Relaxed structures from a DFT study of interstitial H near the interface of amorphous HfO2 on amorphous InGaZn4O7

They can include metastable forms and reference structures, such as a clean host or a free molecule. Learned potentials proposed many of the starting structures, and made any amorphous part.

A periodic cell (Ga11HHf40In11O157Zn44, charge +1), relaxed in r2SCAN:
264
Lattice="11 0 0 0 11 0 0 0 26.5684" pbc="T T T"
O 2.983 6.475 0.581
O 0.001 7.149 0.575
In 1.505 2.553 0.822
O 6.793 9.003 0.867
O 9.724 9.514 0.898
Zn 2.699 8.45 0.986
Zn 0.107 10.864 1.002
Zn 7.341 7.138 1.11
Zn 5.911 1.835 1.427
O 1.353 4.515 1.445
O 6.103 5.633 1.377
O 1.825 10.047 1.402
O 5.168 0.024 1.488
In 8.002 10.552 1.556
O 10.86 1.631 2.001
Zn 4.334 6.108 2.007
Zn 3.321 0.063 2.111
Zn 10.176 7.949 2.188
O 7.798 1.468 2.311
Zn 5.576 9.256 2.41
O 2.626 1.864 2.468
O 5.416 3.26 2.629
O 4.109 8.05 2.576
O 8.882 4.153 2.686
Zn 6.903 4.437 2.717
Ga 9.297 2.39 2.766
O 8.433 7.275 2.793
Zn 1.454 5.18 3.195
H 3.543 8.298 3.326
O 7.054 9.966 3.565
Zn 0.987 1.822 3.699
In 3.731 3.207 3.734
O 3.443 5.505 3.681
O 0.123 6.489 3.697
O 10.319 9.162 3.926
O 3.971 10.519 3.979
In 9.04 5.721 4.138
Zn 5.765 0.215 4.381
O 1.722 3.534 4.417
O 9.975 1.867 4.501
Zn 8.21 8.696 4.454
O 2.292 8.238 4.629
O 7.092 4.871 4.662
Zn 10.151 10.93 4.722
Ga 0.442 7.945 4.785
O 4.997 2.028 5.039
O 1.292 0.263 5.092
Ga 3.446 6.732 5.104
Ga 2.767 9.996 5.205
Zn 6.345 3.332 5.455
O 8.283 7.202 5.68
O 5.043 7.339 5.72
Zn 0.981 4.598 5.911
O 10.021 4.929 5.88
Zn 9.535 3.029 6.102
Zn 6.543 6.118 6.137
O 8.901 10.361 6.094
O 2.351 5.948 6.427
O 6.006 10.809 6.368
O 0.135 7.901 6.597
Ga 1.182 1.307 6.651
O 7.752 2.382 6.722
Zn 4.673 1.265 6.783
Zn 5.352 8.957 6.776
Ga 7.683 0.459 6.934
O 0.444 2.949 6.935
O 5.333 4.471 6.885
O 3.332 9.498 6.907
In 9.458 6.56 7.341
O 2.848 1.115 7.418
Zn 10.195 9.54 7.386
O 0.092 0.27 7.714
Zn 3.737 5.159 7.678
Zn 1.855 7.537 7.767
O 7.627 5.5 7.966
In 6.603 3.607 8.406
O 6.332 8.295 8.355
O 5.234 1.987 8.508
Ga 2.672 10.434 8.485
O 7.693 0.233 8.745
Zn 0.627 3.854 8.734
O 10.755 5.593 8.716
O 9.403 8.364 8.758
O 3.449 6.863 8.892
O 1.44 9.09 8.876
O 2.587 4.1 8.964
Zn 3.317 2.31 9.235
Ga 0.235 0.903 9.452
Zn 4.629 8.324 9.487
In 6.74 6.427 9.62
O 4.2 10.223 9.61
Zn 5.75 0.526 9.652
O 2.039 0.753 9.844
O 10.658 2.574 9.815
In 7.703 9.318 9.814
O 5.329 4.87 10.004
Zn 8.291 1.332 10.432
O 7.378 3.101 10.394
In 10.94 8.946 10.372
O 10.084 10.879 10.399
In 3.287 5.489 10.526
Ga 10.308 5.907 10.46
O 8.453 6.101 10.86
O 6.065 7.974 10.868
O 4.095 2.069 11.049
O 0.571 7.095 11.062
O 6.925 10.97 11.108
Zn 5.59 3.334 11.364
O 8.953 8.852 11.509
In 3.329 10.966 11.55
Zn 8.437 4.244 11.629
O 10.437 4.535 11.704
Zn 10.777 2.608 11.785
O 1.576 9.782 11.925
O 2.286 4.573 12.12
O 3.725 6.9 12.101
Zn 2.076 7.951 12.19
O 9.086 1.594 12.31
Zn 9.392 10.621 12.278
Zn 2.764 2.642 12.415
Zn 8.318 7.363 12.548
Ga 5.18 7.947 12.607
O 4.732 9.738 12.581
O 1.033 1.798 12.968
Zn 6.391 10.784 12.965
Zn 0.555 5.443 13.08
O 5.146 4.009 13.154
O 6.574 7.019 13.418
O 3.73 0.931 13.467
O 8.182 4.094 13.546
Zn 3.485 5.089 13.652
Zn 1.045 10.851 13.703
O 6.552 1.617 13.794
O 1.403 7.105 13.782
Ga 8.286 2.267 13.894
O 9.584 6.638 13.853
O 10.218 9.955 13.892
Zn 6.485 5.078 13.97
O 7.195 9.589 14.291
O 2.961 3.188 14.405
Zn 10.754 8.104 14.352
O 10.936 4.241 14.616
Zn 4.091 10.259 14.611
Hf 4.819 2.233 14.693
O 4.546 8.203 14.706
O 2.199 9.713 14.868
Hf 1.139 2.671 14.986
O 9.351 1.521 15.198
Hf 9.282 5.232 15.316
O 3.122 5.751 15.448
Hf 2.601 7.709 15.414
Hf 8.775 10.306 15.405
Hf 6.542 7.843 15.533
O 0.999 0.837 15.611
O 7.274 5.883 15.598
O 4.772 0.686 16.028
O 5.115 3.77 16.042
O 8.499 8.324 16.114
O 8.195 3.733 16.208
O 0.673 7.924 16.16
O 7.549 0.465 16.539
O 10.277 9.971 16.667
O 1.843 3.3 16.802
Hf 1.338 10.257 16.875
O 5.409 6.585 17.009
O 5.902 9.112 17.014
Hf 3.391 4.631 17.132
O 9.81 5.996 17.081
Hf 8.743 2.063 17.24
O 2.939 8.782 17.167
Hf 6.621 4.728 17.367
Hf 10.15 7.983 17.494
Hf 5.862 0.079 17.667
O 1.968 0.675 18.099
O 10.261 3.499 18.063
Hf 4.496 7.94 18.18
O 10.184 1.016 18.294
O 7.275 2.906 18.346
O 2.982 6.244 18.312
Hf 0.928 2.29 18.501
O 4.91 4.299 18.495
O 7.713 5.858 18.739
O 0.429 9.314 18.664
O 8.787 8.678 18.915
O 7.523 0.331 19.001
O 4.744 9.896 18.978
O 5.117 1.512 19.204
O 2.335 3.815 19.19
Hf 9.604 5.113 19.163
O 0.216 6.718 19.211
Hf 9.365 10.619 19.58
O 5.633 7.406 19.822
Hf 4.21 3.253 20.076
Hf 1.835 5.684 20.053
Hf 7.677 7.648 20.238
Hf 7.232 2.027 20.327
O 8.667 3.66 20.401
Hf 1.134 8.857 20.434
O 0.643 2.011 20.504
Hf 4.399 0.007 20.569
O 2.748 7.568 20.624
O 2.436 10.363 20.643
O 10.961 4.668 20.751
O 9.001 1.15 20.854
O 9.001 6.402 20.933
O 5.91 3.454 21.111
O 10.894 10.384 21.056
O 3.371 1.712 21.186
O 3.545 4.973 21.204
O 8.373 9.531 21.284
O 6.198 0.547 21.438
Hf 10.04 2.769 21.564
Hf 4.71 7.387 21.664
Hf 1.611 0.808 21.871
O 4.782 9.446 21.856
O 6.761 7.945 22.118
O 10.989 7.98 22.054
O 1.409 5.93 22.319
Hf 10.22 5.908 22.461
Hf 6.694 10.001 22.629
O 7.84 2.559 22.684
O 5.715 5.904 22.672
O 1.659 3.145 22.858
Hf 9.951 9.9 22.872
O 10.839 1.146 22.976
Hf 6.517 4.088 22.989
O 1.56 9.728 23.04
Hf 2.875 4.58 23.103
O 10.292 3.959 23.223
O 8.275 5.495 23.439
O 3.597 7.436 23.371
Hf 1.554 7.695 23.478
O 4.592 3.486 23.621
O 8.312 10.899 23.552
O 2.433 0.975 23.788
O 8.895 8.267 23.777
Hf 7.16 7.104 24.088
O 5.717 0.673 24.277
O 6.164 8.949 24.445
Hf 0.479 2.498 24.503
O 10.976 6.731 24.505
Hf 7.754 1.525 24.621
O 2.455 5.713 24.768
O 10.756 9.743 24.806
Hf 4.071 1.905 24.877
Zn 9.102 4.177 24.912
O 7.15 3.59 24.995
Hf 1.834 10.459 25.013
O 9.525 2.131 25.137
O 5.67 6.12 25.263
O 2.104 8.417 25.339
Hf 3.974 7.116 25.392
O 2.361 2.995 25.513
Hf 9.874 8.121 25.66
O 3.657 0.057 25.801
O 10.952 4.15 25.755
O 8.215 7.024 25.927
O 0.819 0.949 26.032
Hf 5.584 10.226 25.991
O 7.298 0.427 26.309
Zn 5.901 4.431 26.315
O 5.039 2.678 26.44
Hf 1.103 5.671 26.353
O 4.434 8.627 26.538

A periodic cell (Ga11HHf40In11O157Zn44, charge +1), relaxed in r2SCAN:
264
Lattice="11 0 0 0 11 0 0 0 26.5684" pbc="T T T"
O 4.402 8.625 0.174
O 10.976 7.112 0.57
O 3.025 6.419 0.681
In 1.382 2.504 0.852
O 6.762 9.035 0.946
O 9.704 9.495 0.878
Zn 7.29 7.159 1.106
Zn 0.184 10.731 1.064
O 6.117 5.599 1.311
Zn 5.819 1.898 1.436
Zn 2.877 8.293 1.43
O 5.126 0.074 1.517
O 1.391 4.479 1.477
O 1.863 9.881 1.567
In 8.007 10.585 1.568
Zn 4.198 5.248 1.763
O 10.755 1.559 2.012
Zn 3.279 0.062 2.148
Zn 10.131 7.915 2.173
O 7.664 1.527 2.312
O 5.096 3.479 2.447
O 2.532 1.83 2.51
Zn 5.538 9.344 2.508
H 4.917 7.154 2.61
O 8.822 4.143 2.682
Zn 6.836 4.423 2.699
Ga 9.214 2.379 2.782
O 8.381 7.269 2.788
O 4.355 7.862 2.96
Zn 1.392 5.179 3.23
O 3.38 5.432 3.616
O 7.104 10.034 3.586
Zn 0.886 1.815 3.711
O 0.061 6.507 3.664
In 3.615 3.156 3.838
O 10.247 9.175 3.907
O 4.01 10.558 3.996
In 8.991 5.72 4.133
Zn 5.807 0.254 4.402
Zn 8.198 8.694 4.445
O 9.895 1.868 4.51
O 1.62 3.519 4.452
O 2.201 8.314 4.537
O 7.018 4.892 4.609
Zn 10.105 10.929 4.732
Ga 3.517 6.916 4.775
Ga 0.393 7.965 4.757
O 5.036 2.075 4.99
O 1.258 0.281 5.082
Ga 2.736 10.007 5.143
Zn 6.368 3.373 5.519
O 8.246 7.202 5.671
O 5.007 7.349 5.758
Zn 0.989 4.693 5.937
O 10.002 4.958 5.869
Zn 9.541 3.059 6.122
Zn 6.506 6.145 6.133
O 8.882 10.375 6.123
O 2.378 6.072 6.263
O 5.993 10.848 6.381
Ga 1.169 1.347 6.631
O 0.099 7.93 6.569
O 7.747 2.415 6.731
Zn 4.675 1.309 6.761
Zn 5.334 8.979 6.76
Ga 7.68 0.493 6.948
O 0.439 2.993 6.93
O 5.315 4.481 6.884
O 3.273 9.487 6.868
In 9.441 6.59 7.335
O 2.848 1.138 7.368
Zn 10.21 9.566 7.387
Zn 3.7 5.289 7.537
Zn 1.962 7.674 7.584
O 0.075 0.319 7.698
O 7.593 5.537 7.959
O 6.332 8.348 8.349
In 6.558 3.661 8.441
O 5.218 2.017 8.496
Ga 2.658 10.474 8.455
Zn 0.624 3.885 8.73
O 10.679 5.578 8.719
O 7.688 0.278 8.756
O 3.46 6.911 8.844
O 9.394 8.387 8.751
O 1.428 9.124 8.824
O 2.588 4.156 8.89
Zn 3.308 2.368 9.21
Ga 0.226 0.936 9.439
Zn 4.625 8.361 9.468
Zn 5.734 0.554 9.637
In 6.729 6.47 9.619
O 4.184 10.257 9.581
O 2.036 0.796 9.81
O 10.655 2.605 9.817
In 7.701 9.352 9.807
O 5.326 4.905 10.015
In 10.945 8.954 10.332
Zn 8.263 1.367 10.434
O 7.358 3.134 10.41
O 10.093 10.887 10.381
In 3.268 5.526 10.465
Ga 10.284 5.927 10.461
O 8.431 6.129 10.871
O 6.047 8.009 10.863
O 4.075 2.104 11.031
O 0.558 7.112 11.053
O 6.899 10.995 11.1
Zn 5.567 3.368 11.371
O 8.941 8.871 11.5
In 3.32 10.995 11.525
Zn 8.416 4.28 11.642
O 10.417 4.563 11.717
Zn 10.765 2.638 11.779
O 1.574 9.806 11.91
O 2.282 4.598 12.083
O 3.708 6.91 12.082
Zn 2.066 7.971 12.18
Zn 9.406 10.639 12.249
O 9.077 1.611 12.293
Zn 2.745 2.671 12.402
Zn 8.302 7.393 12.554
Ga 5.161 7.959 12.594
O 4.704 9.752 12.578
Zn 6.371 10.791 12.95
O 1.016 1.83 12.969
Zn 0.552 5.46 13.074
O 5.136 4.025 13.162
O 3.708 0.954 13.449
O 6.55 7.026 13.415
O 8.177 4.114 13.562
Zn 3.476 5.124 13.619
Zn 1.042 10.877 13.693
O 6.538 1.626 13.781
O 1.391 7.125 13.775
Ga 8.27 2.283 13.87
O 9.559 6.666 13.873
O 10.21 9.979 13.871
Zn 6.478 5.088 13.984
Zn 10.747 8.131 14.331
O 7.166 9.591 14.275
O 2.949 3.215 14.398
O 10.931 4.276 14.633
Zn 4.075 10.274 14.596
Hf 4.804 2.243 14.678
O 4.522 8.21 14.703
O 2.185 9.73 14.874
Hf 1.134 2.7 14.988
O 9.324 1.532 15.178
Hf 9.284 5.267 15.346
O 3.111 5.765 15.435
Hf 2.581 7.722 15.42
Hf 8.744 10.333 15.365
Hf 6.51 7.847 15.526
O 0.986 0.862 15.601
O 7.269 5.897 15.612
O 4.761 0.69 16.012
O 5.111 3.773 16.031
O 8.473 8.348 16.105
O 8.208 3.761 16.23
O 0.648 7.951 16.156
O 7.533 0.473 16.53
O 10.247 10.008 16.62
O 1.837 3.318 16.813
Hf 1.313 10.282 16.865
O 5.381 6.57 17.014
O 5.873 9.105 17
Hf 3.396 4.635 17.113
O 9.825 6.031 17.128
Hf 8.739 2.066 17.221
O 2.906 8.775 17.187
Hf 6.608 4.715 17.376
Hf 10.093 8.04 17.456
Hf 5.848 0.07 17.656
O 1.951 0.697 18.085
O 10.256 3.516 18.071
Hf 4.472 7.922 18.192
O 10.165 1.033 18.295
O 7.251 2.859 18.33
O 2.978 6.221 18.313
Hf 0.916 2.305 18.518
O 4.893 4.262 18.497
O 0.325 9.393 18.647
O 7.691 5.804 18.744
O 8.749 8.659 18.915
O 7.507 0.281 18.996
O 4.739 9.876 18.965
O 5.095 1.486 19.205
O 2.322 3.79 19.232
Hf 9.569 5.103 19.188
O 0.304 6.845 19.341
Hf 9.373 10.598 19.56
O 5.649 7.422 19.832
Hf 4.195 3.221 20.085
Hf 1.862 5.667 20.081
Hf 7.216 1.975 20.302
Hf 7.67 7.688 20.301
O 8.651 3.63 20.386
Hf 1.072 8.75 20.367
O 0.635 1.99 20.527
O 2.775 7.568 20.603
O 2.397 10.297 20.552
Hf 4.355 10.963 20.551
O 10.95 4.666 20.75
O 8.991 1.109 20.845
O 8.99 6.399 20.942
O 5.907 3.396 21.111
O 10.89 10.328 21.06
O 3.334 1.657 21.19
O 3.601 5.011 21.182
O 8.366 9.505 21.289
O 6.168 0.509 21.426
Hf 10.011 2.728 21.574
Hf 4.697 7.375 21.66
Hf 1.587 0.693 21.829
O 4.703 9.44 21.896
O 10.966 7.978 22.082
O 6.711 7.996 22.173
O 1.426 5.947 22.318
Hf 10.244 5.882 22.458
O 5.769 5.874 22.624
O 7.883 2.522 22.675
Hf 6.572 10.048 22.727
Hf 9.879 9.852 22.839
O 10.854 1.144 22.948
O 1.786 3.292 22.999
Hf 6.567 4.06 22.956
O 1.688 9.71 23.015
Hf 3.01 4.717 23.14
O 10.336 3.925 23.218
O 8.302 5.479 23.445
O 3.583 7.263 23.365
Hf 1.55 7.707 23.477
O 4.655 3.486 23.639
O 8.282 10.865 23.568
O 2.344 1.008 23.795
O 8.853 8.248 23.789
Hf 7.131 7.073 24.076
O 5.728 0.587 24.236
Hf 0.575 2.461 24.472
O 10.984 6.695 24.509
O 6.022 8.872 24.526
Hf 7.788 1.506 24.645
O 10.805 9.643 24.729
Hf 4.053 1.9 24.852
Zn 9.173 4.128 24.898
O 2.504 5.677 24.884
O 7.222 3.575 24.966
Hf 1.853 10.421 25
O 9.574 2.081 25.109
O 5.623 6.112 25.23
O 2.174 8.398 25.309
Hf 3.958 7.18 25.473
O 2.399 2.883 25.631
Hf 9.861 8.085 25.65
O 3.668 0.03 25.765
O 0.006 4.083 25.788
O 8.175 7.03 25.931
O 0.826 0.838 26.083
Hf 5.565 10.199 26.057
Zn 5.982 4.433 26.216
O 7.291 0.4 26.309
O 5.121 2.657 26.359
Hf 1.109 5.641 26.385

A periodic cell (Ga11HHf40In11O157Zn44, charge +1), relaxed in r2SCAN:
264
Lattice="11 0 0 0 11 0 0 0 26.5684" pbc="T T T"
O 4.351 8.664 0.296
O 0.053 7.207 0.576
O 2.963 6.566 0.682
In 1.461 2.531 0.844
O 6.79 8.989 0.838
O 9.694 9.511 0.85
Zn 2.417 8.438 0.942
Zn 0.071 10.865 0.998
Zn 7.322 7.116 1.115
O 6.144 5.561 1.324
Zn 5.918 1.825 1.426
O 1.336 4.504 1.449
O 5.139 0.023 1.501
O 1.741 10.04 1.547
In 7.976 10.525 1.579
O 10.834 1.62 2.002
Zn 4.372 6.062 1.969
Zn 3.288 0.042 2.134
Zn 10.154 7.944 2.189
O 7.789 1.463 2.297
Zn 5.474 9.229 2.365
O 2.611 1.848 2.47
O 5.383 3.258 2.585
O 8.876 4.139 2.704
Zn 6.9 4.397 2.706
Ga 9.282 2.377 2.784
O 8.413 7.268 2.782
Zn 1.435 5.17 3.205
O 4.878 7.599 3.199
O 7.069 9.964 3.544
O 3.405 5.444 3.618
Zn 0.977 1.813 3.703
In 3.717 3.204 3.727
O 0.09 6.482 3.667
H 5.636 7.333 3.741
O 10.297 9.157 3.908
O 4.015 10.469 3.938
In 9.021 5.724 4.141
Zn 5.787 0.202 4.363
O 1.704 3.512 4.422
O 9.968 1.854 4.508
O 2.261 8.249 4.524
Zn 8.227 8.735 4.489
O 7.054 4.895 4.643
Zn 10.165 10.92 4.718
Ga 0.44 7.934 4.753
Ga 3.516 6.836 4.894
O 5.013 2.017 5.008
O 1.305 0.253 5.068
Ga 2.769 9.957 5.127
Zn 6.349 3.334 5.453
O 8.279 7.205 5.679
Zn 1.015 4.637 5.906
O 10.03 4.938 5.875
O 5.017 7.265 5.877
Zn 9.557 3.036 6.108
O 8.898 10.345 6.082
Zn 6.558 6.09 6.197
O 2.389 6.019 6.307
O 6.006 10.799 6.364
Ga 1.199 1.316 6.62
O 0.139 7.914 6.565
O 7.761 2.383 6.708
Zn 4.687 1.28 6.761
Zn 5.355 8.952 6.781
Ga 7.689 0.461 6.92
O 0.467 2.961 6.918
O 5.335 4.425 6.891
O 3.29 9.458 6.862
In 9.476 6.568 7.333
O 2.862 1.105 7.388
Zn 10.224 9.543 7.369
Zn 3.736 5.242 7.572
Zn 1.967 7.635 7.62
O 0.089 0.292 7.682
O 7.619 5.509 7.966
In 6.59 3.609 8.418
O 6.357 8.317 8.368
O 5.234 1.977 8.502
Ga 2.673 10.446 8.453
O 7.707 0.245 8.733
Zn 0.641 3.862 8.715
O 10.706 5.562 8.725
O 9.422 8.37 8.743
O 1.445 9.101 8.836
O 2.601 4.126 8.906
O 3.469 6.884 8.862
Zn 3.323 2.335 9.209
Ga 0.235 0.913 9.425
Zn 4.638 8.333 9.479
Zn 5.754 0.51 9.625
In 6.736 6.434 9.626
O 4.195 10.228 9.583
O 2.04 0.767 9.817
O 10.665 2.583 9.803
In 7.724 9.324 9.797
O 5.33 4.878 10.014
In 10.958 8.94 10.337
Zn 8.279 1.342 10.416
O 7.371 3.11 10.4
O 10.097 10.873 10.375
In 3.276 5.5 10.479
Ga 10.297 5.906 10.463
O 8.442 6.111 10.872
O 6.052 7.976 10.873
O 4.075 2.087 11.038
O 0.564 7.094 11.062
O 6.921 10.967 11.09
Zn 5.574 3.344 11.363
O 8.953 8.851 11.498
In 3.32 10.98 11.523
Zn 8.422 4.258 11.638
O 10.422 4.543 11.72
Zn 10.771 2.618 11.765
O 1.576 9.787 11.917
O 2.276 4.584 12.092
O 3.71 6.885 12.104
Zn 2.069 7.952 12.188
Zn 9.404 10.624 12.244
O 9.08 1.598 12.287
Zn 2.745 2.658 12.402
Zn 8.3 7.377 12.551
Ga 5.163 7.946 12.594
O 4.707 9.739 12.573
Zn 6.373 10.779 12.939
O 1.015 1.819 12.97
Zn 0.55 5.45 13.08
O 5.139 4.012 13.158
O 6.55 7.022 13.426
O 3.706 0.94 13.454
O 8.175 4.106 13.559
Zn 3.482 5.12 13.615
Zn 1.039 10.867 13.693
O 6.537 1.614 13.773
O 1.382 7.12 13.786
Ga 8.268 2.274 13.859
O 9.554 6.66 13.88
O 10.204 9.974 13.874
Zn 6.478 5.082 13.982
Zn 10.741 8.127 14.336
O 7.159 9.588 14.281
O 2.949 3.207 14.4
O 10.925 4.271 14.641
Zn 4.072 10.266 14.597
Hf 4.803 2.236 14.673
O 4.516 8.212 14.714
O 2.178 9.727 14.88
Hf 1.13 2.694 14.983
O 9.312 1.528 15.178
Hf 9.279 5.265 15.353
O 3.108 5.763 15.429
Hf 2.574 7.72 15.427
Hf 8.737 10.331 15.367
Hf 6.502 7.845 15.534
O 0.977 0.861 15.605
O 7.26 5.895 15.617
O 4.757 0.69 16.015
O 5.101 3.769 16.029
O 8.465 8.35 16.114
O 8.197 3.762 16.23
O 0.64 7.952 16.167
O 7.528 0.467 16.541
O 10.241 10.011 16.625
O 1.825 3.319 16.813
Hf 1.306 10.284 16.87
O 5.369 6.572 17.021
O 5.867 9.104 17.014
Hf 3.385 4.631 17.102
O 9.818 6.036 17.136
Hf 8.726 2.069 17.217
O 2.899 8.779 17.193
Hf 6.594 4.714 17.374
Hf 10.084 8.048 17.465
Hf 5.839 0.07 17.659
O 1.935 0.705 18.09
O 10.241 3.523 18.072
Hf 4.459 7.925 18.202
O 10.146 1.041 18.302
O 7.234 2.853 18.326
O 2.96 6.221 18.303
Hf 0.901 2.316 18.516
O 4.874 4.264 18.496
O 7.674 5.794 18.738
O 0.312 9.405 18.658
O 8.737 8.667 18.926
O 7.484 0.279 19.01
O 4.718 9.885 18.967
O 5.084 1.498 19.215
O 2.301 3.801 19.237
Hf 9.547 5.111 19.185
O 0.29 6.866 19.355
Hf 9.354 10.608 19.562
O 5.639 7.435 19.848
Hf 4.175 3.237 20.089
Hf 1.854 5.687 20.071
Hf 7.19 1.982 20.303
Hf 7.652 7.716 20.325
O 8.63 3.634 20.381
Hf 1.052 8.761 20.38
O 0.605 2.007 20.526
O 2.373 10.312 20.545
Hf 4.33 10.977 20.544
O 2.769 7.587 20.574
O 10.932 4.685 20.754
O 8.963 1.113 20.858
O 8.97 6.411 20.937
O 5.888 3.415 21.111
O 10.864 10.343 21.066
O 3.304 1.674 21.175
O 3.579 5.035 21.189
O 8.341 9.513 21.3
O 6.145 0.513 21.437
Hf 9.981 2.737 21.574
Hf 4.67 7.393 21.671
Hf 1.56 0.711 21.814
O 4.678 9.457 21.89
O 10.923 8.004 22.109
O 6.684 8.003 22.202
O 1.409 5.997 22.328
Hf 10.236 5.89 22.438
O 7.848 2.537 22.682
O 5.7 5.89 22.68
Hf 9.829 9.888 22.84
Hf 6.514 10.066 22.753
O 10.832 1.164 22.958
O 1.753 3.356 23
Hf 6.539 4.076 22.963
O 1.675 9.734 23.001
O 10.287 3.946 23.207
Hf 3.001 4.755 23.155
O 8.263 5.505 23.423
O 3.54 7.342 23.366
Hf 1.504 7.743 23.507
O 4.627 3.487 23.632
O 8.236 10.896 23.576
O 2.348 1.052 23.755
O 8.769 8.317 23.849
Hf 7.103 7.065 24.11
O 5.691 0.549 24.233
Hf 0.535 2.524 24.468
O 10.96 6.73 24.529
O 5.846 8.795 24.564
Hf 7.754 1.537 24.662
O 10.793 9.649 24.71
Hf 4.036 1.916 24.853
Zn 9.123 4.178 24.906
O 2.525 5.753 24.898
O 7.169 3.602 24.971
Hf 1.807 10.501 24.952
O 9.53 2.125 25.113
O 5.598 6.109 25.291
O 2.165 8.483 25.347
Hf 4.01 7.266 25.452
O 2.394 2.941 25.597
O 10.977 4.144 25.741
Hf 9.827 8.112 25.667
O 3.617 0.046 25.766
O 8.207 6.95 25.931
O 0.784 0.926 26.018
Hf 5.529 10.215 26.066
O 7.248 0.421 26.32
Zn 5.904 4.399 26.291
O 5.11 2.599 26.371
Hf 1.109 5.665 26.381
